Relaxed structures: I41md NbP(101) on P-3m1 CaMg2N2(0001)

4 cells of NbP(101) on 7 of CaMg2N2(0001), with [11-1] along [1-100]; the film is strained by +0.0% and −5.0% in the plane and +2.3% along its normal. The learned potential PET-MAD placed the film on the substrate, for up to three pairs of terminations. DFT then relaxed up to 6 Å on each side of the interface, with the rest of the substrate held and the rest of the film rigid, and the same atoms of each slab alone.

The interface (21 Ca, 42 Mg, 42 N, 32 Nb and 32 P atoms), relaxed in r2SCAN+rVV10:
169
Lattice="0 6.1023 0 -12.331 -3.0511 0 0 0 44.8" pbc="T T F"
Mg -10.569 -2.032 6.919
Mg -8.808 1.019 6.919
Mg -5.285 1.019 6.919
Mg -1.761 1.019 6.919
Mg -7.046 4.07 6.919
Mg -3.523 4.07 6.919
Mg 0 4.07 6.919
N -8.807 -1.016 7.51
N -5.284 -1.016 7.51
N -10.569 2.035 7.51
N -7.046 2.035 7.51
N -3.522 2.035 7.51
N 0.001 2.035 7.51
N -1.761 5.086 7.51
Ca -12.324 -3.047 9.112
Ca -10.563 0.004 9.112
Ca -7.04 0.004 9.112
Ca -3.517 0.004 9.112
Ca -8.801 3.055 9.112
Ca -5.278 3.055 9.112
Ca -1.755 3.055 9.112
N -10.569 -2.034 10.738
N -8.807 1.017 10.738
N -5.284 1.017 10.738
N -1.761 1.017 10.738
N -7.045 4.068 10.738
N -3.522 4.068 10.738
N 0.001 4.068 10.738
Mg -8.807 -1.017 11.283
Mg -5.284 -1.017 11.283
Mg -10.569 2.034 11.283
Mg -7.046 2.034 11.283
Mg -3.522 2.034 11.283
Mg 0.001 2.034 11.283
Mg -1.761 5.085 11.283
Mg -10.569 -2.034 12.972
Mg -8.808 1.017 12.972
Mg -5.285 1.017 12.972
Mg -1.762 1.017 12.972
Mg -7.046 4.068 12.972
Mg -3.523 4.068 12.972
Mg 0 4.068 12.972
N -8.808 -1.017 13.531
N -5.285 -1.017 13.531
N -10.569 2.034 13.531
N -7.046 2.034 13.531
N -3.523 2.034 13.531
N 0 2.034 13.531
N -1.762 5.085 13.531
Ca -10.569 0 15.147
Ca -7.046 0 15.147
Ca -3.523 0 15.147
Ca 0 0 15.147
Ca -8.808 3.051 15.147
Ca -5.285 3.051 15.147
Ca -1.762 3.051 15.147
N -10.569 -2.034 16.764
N -8.808 1.017 16.764
N -5.285 1.017 16.764
N -1.762 1.017 16.764
N -7.046 4.068 16.764
N -3.523 4.068 16.764
N 0 4.068 16.764
Mg -8.808 -1.017 17.322
Mg -5.285 -1.017 17.322
Mg -10.569 2.034 17.322
Mg -7.046 2.034 17.322
Mg -3.523 2.034 17.322
Mg 0 2.034 17.322
Mg -1.762 5.085 17.322
Mg -10.553 -2.016 19.008
Mg -12.316 1.014 19.019
Mg -8.827 1.038 19.019
Mg -5.301 1.024 19.028
Mg -1.744 1.01 19.02
Mg -3.527 4.038 19.011
Mg -7.049 4.07 19.029
N -8.797 -0.994 19.548
N -10.582 2.057 19.54
N -5.257 -1.008 19.6
N -7.035 2.036 19.57
N -3.517 1.998 19.618
N -0.013 2.028 19.565
N -1.782 5.085 19.596
Ca -3.527 -0.095 21.119
Ca -10.609 -0.039 21.247
Ca -7.213 -0.017 21.187
Ca -12.159 2.998 21.178
Ca -8.785 3.071 21.229
Ca -1.734 3.131 21.153
Ca -5.294 3.159 21.214
N -0.005 4.05 22.585
N -7.029 4.135 22.607
N -3.517 4.102 22.587
N -10.596 -2.041 22.691
N -8.754 1.077 22.694
Mg -10.505 2.02 23.442
Mg -8.838 -0.971 23.531
Mg -1.72 4.895 23.458
Mg -5.366 -1.101 23.575
Mg -7.192 2.261 23.611
Mg -12.147 -0.962 23.755
N -5.303 1.221 23.845
N -1.889 0.916 23.933
Mg -3.501 2.422 23.89
P -7.399 -0.532 25.733
P -10.554 0.241 25.654
Nb -2.137 0.45 25.811
Nb -5.409 1.008 25.796
P -1.27 4.114 25.807
P -4.192 4.927 25.831
Nb -8.546 1.6 26.281
Nb -11.577 2.425 26.362
Nb -9.3 -1.461 27.035
Nb -3.106 3.105 27.03
Nb -6.167 3.881 26.965
Nb -0.009 2.374 27.085
P -3.735 0.895 28.005
P -6.792 1.676 28.021
P -0.715 0.207 28.106
P -9.896 2.484 28.117
P -7.618 -1.439 28.884
P -10.707 -0.651 28.938
P -1.489 3.156 28.943
P -4.566 3.902 28.907
Nb -5.618 -0.023 29.439
Nb -8.693 0.747 29.447
Nb -11.801 1.522 29.462
Nb -2.561 5.323 29.466
Nb -3.372 2.182 30.244
Nb -6.443 2.943 30.241
Nb -0.275 1.437 30.269
Nb -9.511 3.728 30.271
P -3.983 0.009 31.368
P -7.066 0.772 31.368
P -10.149 1.534 31.368
P -0.9 5.348 31.368
P -10.954 -1.568 32.165
P -1.705 2.246 32.165
P -4.788 3.009 32.165
P -7.871 3.772 32.165
Nb -5.869 -0.942 32.727
Nb -8.952 -0.179 32.727
Nb -12.034 0.584 32.727
Nb -2.786 4.398 32.727
Nb -0.513 0.524 33.528
Nb -3.596 1.287 33.528
Nb -6.679 2.049 33.528
Nb -9.761 2.812 33.528
P -4.229 -0.912 34.619
P -7.311 -0.149 34.619
P -10.394 0.614 34.619
P -1.146 4.428 34.619
P -11.192 -2.486 35.467
P -1.943 1.328 35.467
P -5.026 2.091 35.467
P -8.109 2.853 35.467
Nb -9.189 -1.066 36.011
Nb -12.272 -0.303 36.011
Nb -3.023 3.51 36.011
Nb -6.106 4.273 36.011
Nb -3.852 0.296 36.678
Nb -6.934 1.059 36.678
Nb -10.017 1.822 36.678
Nb -0.769 5.636 36.678
P -7.558 -0.906 37.929
P -10.641 -0.144 37.929
P -1.392 3.67 37.929
P -4.475 4.433 37.929

The strained slab of I41md NbP(101) alone (32 Nb and 32 P atoms), relaxed in r2SCAN+rVV10:
64
Lattice="0 6.1023 0 -12.331 -3.0511 0 0 0 25.6" pbc="T T F"
P -7.387 -0.495 6.7
P -10.47 0.268 6.7
P -1.222 4.082 6.7
P -4.304 4.845 6.701
Nb -2.315 0.12 7.248
Nb -5.398 0.883 7.248
Nb -8.481 1.645 7.248
Nb -11.563 2.408 7.248
Nb -9.271 -1.459 7.998
Nb -0.022 2.355 7.998
Nb -3.105 3.118 7.998
Nb -6.188 3.88 7.998
P -0.659 0.172 9.072
P -3.742 0.935 9.072
P -6.824 1.697 9.072
P -9.907 2.46 9.072
P -7.632 -1.426 9.895
P -10.715 -0.663 9.895
P -1.466 3.151 9.895
P -4.549 3.913 9.895
Nb -5.625 -0.022 10.452
Nb -8.708 0.741 10.452
Nb -11.791 1.504 10.452
Nb -2.543 5.317 10.452
Nb -0.27 1.434 11.248
Nb -3.353 2.197 11.248
Nb -6.436 2.959 11.248
Nb -9.519 3.722 11.248
P -3.978 0.015 12.363
P -7.061 0.778 12.363
P -10.143 1.54 12.363
P -0.895 5.354 12.363
P -10.948 -1.562 13.16
P -1.7 2.252 13.16
P -4.783 3.015 13.16
P -7.866 3.778 13.16
Nb -5.864 -0.936 13.722
Nb -8.946 -0.173 13.722
Nb -12.029 0.59 13.722
Nb -2.781 4.404 13.722
Nb -0.508 0.53 14.523
Nb -3.591 1.293 14.523
Nb -6.674 2.055 14.523
Nb -9.756 2.818 14.523
P -4.223 -0.906 15.614
P -7.306 -0.143 15.614
P -10.389 0.62 15.614
P -1.141 4.434 15.614
P -11.186 -2.48 16.462
P -1.938 1.334 16.462
P -5.021 2.097 16.462
P -8.104 2.86 16.462
Nb -9.184 -1.06 17.006
Nb -12.266 -0.297 17.006
Nb -3.018 3.516 17.006
Nb -6.101 4.279 17.006
Nb -3.846 0.302 17.673
Nb -6.929 1.065 17.673
Nb -10.012 1.828 17.673
Nb -0.763 5.642 17.673
P -7.553 -0.9 18.924
P -10.636 -0.138 18.924
P -1.387 3.676 18.924
P -4.47 4.439 18.924

The interface (21 Ca, 42 Mg, 42 N, 32 Nb and 32 P atoms), relaxed in r2SCAN+rVV10:
169
Lattice="0 6.1023 0 -12.331 -3.0511 0 0 0 44.8" pbc="T T F"
Mg -10.569 -2.032 7.239
Mg -8.808 1.019 7.239
Mg -5.285 1.019 7.239
Mg -1.761 1.019 7.239
Mg -7.046 4.07 7.239
Mg -3.523 4.07 7.239
Mg 0 4.07 7.239
N -8.807 -1.016 7.83
N -5.284 -1.016 7.83
N -10.569 2.035 7.83
N -7.046 2.035 7.83
N -3.522 2.035 7.83
N 0.001 2.035 7.83
N -1.761 5.086 7.83
Ca -12.324 -3.047 9.432
Ca -10.563 0.004 9.432
Ca -7.04 0.004 9.432
Ca -3.517 0.004 9.432
Ca -8.801 3.055 9.432
Ca -5.278 3.055 9.432
Ca -1.755 3.055 9.432
N -10.569 -2.034 11.058
N -8.807 1.017 11.058
N -5.284 1.017 11.058
N -1.761 1.017 11.058
N -7.045 4.068 11.058
N -3.522 4.068 11.058
N 0.001 4.068 11.058
Mg -8.807 -1.017 11.603
Mg -5.284 -1.017 11.603
Mg -10.569 2.034 11.603
Mg -7.046 2.034 11.603
Mg -3.522 2.034 11.603
Mg 0.001 2.034 11.603
Mg -1.761 5.085 11.603
Mg -10.569 -2.034 13.292
Mg -8.808 1.017 13.292
Mg -5.285 1.017 13.292
Mg -1.762 1.017 13.292
Mg -7.046 4.068 13.292
Mg -3.523 4.068 13.292
Mg 0 4.068 13.292
N -8.808 -1.017 13.851
N -5.285 -1.017 13.851
N -10.569 2.034 13.851
N -7.046 2.034 13.851
N -3.523 2.034 13.851
N 0 2.034 13.851
N -1.762 5.085 13.851
Ca -10.569 0 15.467
Ca -7.046 0 15.467
Ca -3.523 0 15.467
Ca 0 0 15.467
Ca -8.808 3.051 15.467
Ca -5.285 3.051 15.467
Ca -1.762 3.051 15.467
N -10.569 -2.034 17.084
N -8.808 1.017 17.084
N -5.285 1.017 17.084
N -1.762 1.017 17.084
N -7.046 4.068 17.084
N -3.523 4.068 17.084
N 0 4.068 17.084
Mg -8.808 -1.017 17.642
Mg -5.285 -1.017 17.642
Mg -10.569 2.034 17.642
Mg -7.046 2.034 17.642
Mg -3.523 2.034 17.642
Mg 0 2.034 17.642
Mg -1.762 5.085 17.642
Mg -10.562 -2.041 19.334
Mg -8.803 1.034 19.334
Mg -5.293 1.03 19.331
Mg -1.77 1.008 19.327
Mg -7.055 4.078 19.346
Mg -3.543 4.075 19.334
Mg -0.005 4.067 19.367
N -8.83 -1 19.887
N -5.292 -1.001 19.861
N -10.588 2.03 19.916
N -7.054 2.044 19.861
N -3.513 2.039 19.869
N -0.004 2.032 19.927
N -1.757 5.079 19.911
Ca -10.448 -0.042 21.5
Ca -7.029 0.015 21.52
Ca -3.562 0.006 21.487
Ca -0.002 0.156 21.495
Ca -1.918 2.994 21.49
Ca -8.81 3.05 21.547
Ca -5.341 3.052 21.531
N -3.535 4.062 22.942
N -10.619 -1.996 23.037
N -5.297 1.028 22.976
N -1.783 1.045 23.018
N -8.841 1.06 23.014
N -7.066 4.062 22.97
Mg -5.312 -0.998 23.726
Mg -8.765 -0.99 23.78
Mg -7.029 2.046 23.817
Mg -3.598 2.025 23.802
Mg -2.008 5.236 23.853
Mg -0.057 1.802 23.978
Mg -10.373 2.21 23.996
N -0.11 4.164 24.192
P -0.221 4.088 25.828
P -6.556 -0.457 25.938
P -9.622 0.253 25.948
P -3.432 4.849 25.936
P -1.11 0.921 26.594
P -4.221 1.691 26.563
P -7.323 2.43 26.586
P -10.4 3.162 26.587
Nb -8.415 -1.507 27.246
Nb -2.216 3.081 27.204
Nb -5.325 3.853 27.228
Nb -11.482 -0.75 27.26
Nb -3.034 -0.005 28.006
Nb -6.098 0.744 28.012
Nb -9.195 1.482 28.031
Nb -12.284 2.258 27.976
P -6.743 -1.425 29.135
P -0.578 3.15 29.119
P -3.656 3.913 29.115
P -9.82 -0.677 29.151
P -1.386 0.028 29.922
P -4.464 0.789 29.943
P -7.543 1.558 29.933
P -10.636 2.314 29.928
Nb -11.715 -1.627 30.495
Nb -2.459 2.195 30.495
Nb -5.538 2.961 30.495
Nb -8.627 3.714 30.503
Nb -6.354 -0.167 31.301
Nb -9.437 0.595 31.301
Nb -0.189 4.41 31.301
Nb -3.272 5.172 31.301
P -10.062 -1.587 32.407
P -0.814 2.227 32.407
P -3.896 2.99 32.407
P -6.979 3.752 32.407
P -4.714 -0.178 33.216
P -7.797 0.585 33.216
P -10.88 1.348 33.216
P -1.632 5.162 33.216
Nb -11.955 -2.577 33.719
Nb -2.707 1.236 33.719
Nb -5.79 1.999 33.719
Nb -8.873 2.762 33.719
Nb -6.597 -1.103 34.621
Nb -9.68 -0.34 34.621
Nb -0.431 3.474 34.621
Nb -3.514 4.236 34.621
P -1.07 1.241 35.576
P -4.153 2.004 35.576
P -7.236 2.766 35.576
P -10.319 3.529 35.576
P -4.94 -1.057 36.626
P -8.023 -0.294 36.626
P -11.106 0.469 36.626
P -1.858 4.283 36.626
Nb -2.922 0.404 36.964
Nb -6.005 1.167 36.964
Nb -9.088 1.93 36.964
Nb -12.171 2.693 36.964
Nb -9.956 -1.458 37.647
Nb -0.708 2.356 37.647
Nb -3.791 3.118 37.647
Nb -6.873 3.881 37.647

The strained slab of I41md NbP(101) alone (32 Nb and 32 P atoms), relaxed in r2SCAN+rVV10:
64
Lattice="0 6.1023 0 -12.331 -3.0511 0 0 0 25.6" pbc="T T F"
P -6.514 -0.32 6.914
P -9.597 0.443 6.914
P -0.348 4.256 6.914
P -3.431 5.019 6.914
P -1.196 1.01 7.677
P -4.279 1.773 7.677
P -7.362 2.535 7.677
P -10.444 3.298 7.677
Nb -8.435 -1.395 8.216
Nb -11.518 -0.633 8.216
Nb -2.269 3.181 8.216
Nb -5.352 3.944 8.216
Nb -3.084 0.056 9.045
Nb -6.167 0.819 9.045
Nb -9.25 1.581 9.045
Nb -0.001 5.395 9.045
P -6.791 -1.371 10.143
P -9.874 -0.608 10.143
P -0.626 3.205 10.143
P -3.708 3.968 10.143
P -1.437 0.091 10.979
P -4.52 0.854 10.979
P -7.603 1.617 10.979
P -10.685 2.379 10.979
Nb -11.761 -1.555 11.527
Nb -2.512 2.259 11.527
Nb -5.595 3.021 11.527
Nb -8.678 3.784 11.527
Nb -6.408 -0.106 12.331
Nb -9.491 0.657 12.331
Nb -0.243 4.471 12.331
Nb -3.325 5.233 12.331
P -10.115 -1.526 13.438
P -0.867 2.288 13.438
P -3.95 3.051 13.438
P -7.033 3.813 13.438
P -4.768 -0.117 14.246
P -7.851 0.646 14.246
P -10.934 1.409 14.246
P -1.685 5.223 14.246
Nb -12.009 -2.516 14.749
Nb -2.761 1.298 14.749
Nb -5.843 2.06 14.749
Nb -8.926 2.823 14.749
Nb -6.651 -1.042 15.652
Nb -9.733 -0.279 15.652
Nb -0.485 3.535 15.652
Nb -3.568 4.298 15.652
P -10.372 -2.512 16.606
P -1.124 1.302 16.606
P -4.207 2.065 16.606
P -7.29 2.827 16.606
P -4.994 -0.996 17.656
P -8.077 -0.233 17.656
P -11.159 0.53 17.656
P -1.911 4.344 17.656
Nb -2.976 0.465 17.994
Nb -6.059 1.228 17.994
Nb -9.142 1.991 17.994
Nb -12.225 2.754 17.994
Nb -10.01 -1.397 18.678
Nb -0.761 2.417 18.678
Nb -3.844 3.179 18.678
Nb -6.927 3.942 18.678
